Relaxed crystal structures

CoTaO4 (I41md), relaxed in PBE:
{"group": "I4_1md", "cell": {"a": 6.553, "c": 5.866}, "sites": [["Co", "4a", 0, 0, 0], ["Ta", "4a", 0, 0, 0.5134], ["O", "8b", 0, 0.2932, -0.003], ["O", "8b", 0, 0.3066, 0.4918]]}

Ca2CoTaO6 (P21/c), relaxed in PBE:
{"group": "P2_1/n", "cell": {"a": 5.39, "b": 5.464, "c": 7.658, "beta": 89.68}, "sites": [["Ca", "4e", 0.9909, 0.0416, 0.2481], ["Co", "2c", 0, 0.5, 0], ["Ta", "2b", 0.5, 0, 0], ["O", "4e", 0.0762, 0.4824, 0.246], ["O", "4e", 0.7135, 0.2921, 0.0404], ["O", "4e", 0.2054, 0.2137, 0.9614]]}

La2CoCrO6 (P21/c), relaxed in PBE:
{"group": "P2_1/n", "cell": {"a": 5.489, "b": 5.474, "c": 7.741, "beta": 89.94}, "sites": [["La", "4e", 0.9946, 0.0306, 0.2495], ["Co", "2c", 0, 0.5, 0], ["Cr", "2b", 0.5, 0, 0], ["O", "4e", 0.0681, 0.491, 0.2486], ["O", "4e", 0.7192, 0.2835, 0.0365], ["O", "4e", 0.2163, 0.2187, 0.9639]]}

La4Co3O10 (I4/mmm), relaxed in PBE:
{"group": "I4/mmm", "cell": {"a": 3.842, "c": 27.81}, "sites": [["La", "4e", 0, 0, 0.4326], ["La", "4e", 0, 0, 0.3019], ["Co", "2a", 0, 0, 0], ["Co", "4e", 0, 0, 0.1406], ["O", "4c", 0, 0.5, 0], ["O", "4e", 0, 0, 0.0715], ["O", "8g", 0, 0.5, 0.1398], ["O", "4e", 0, 0, 0.2153]]}
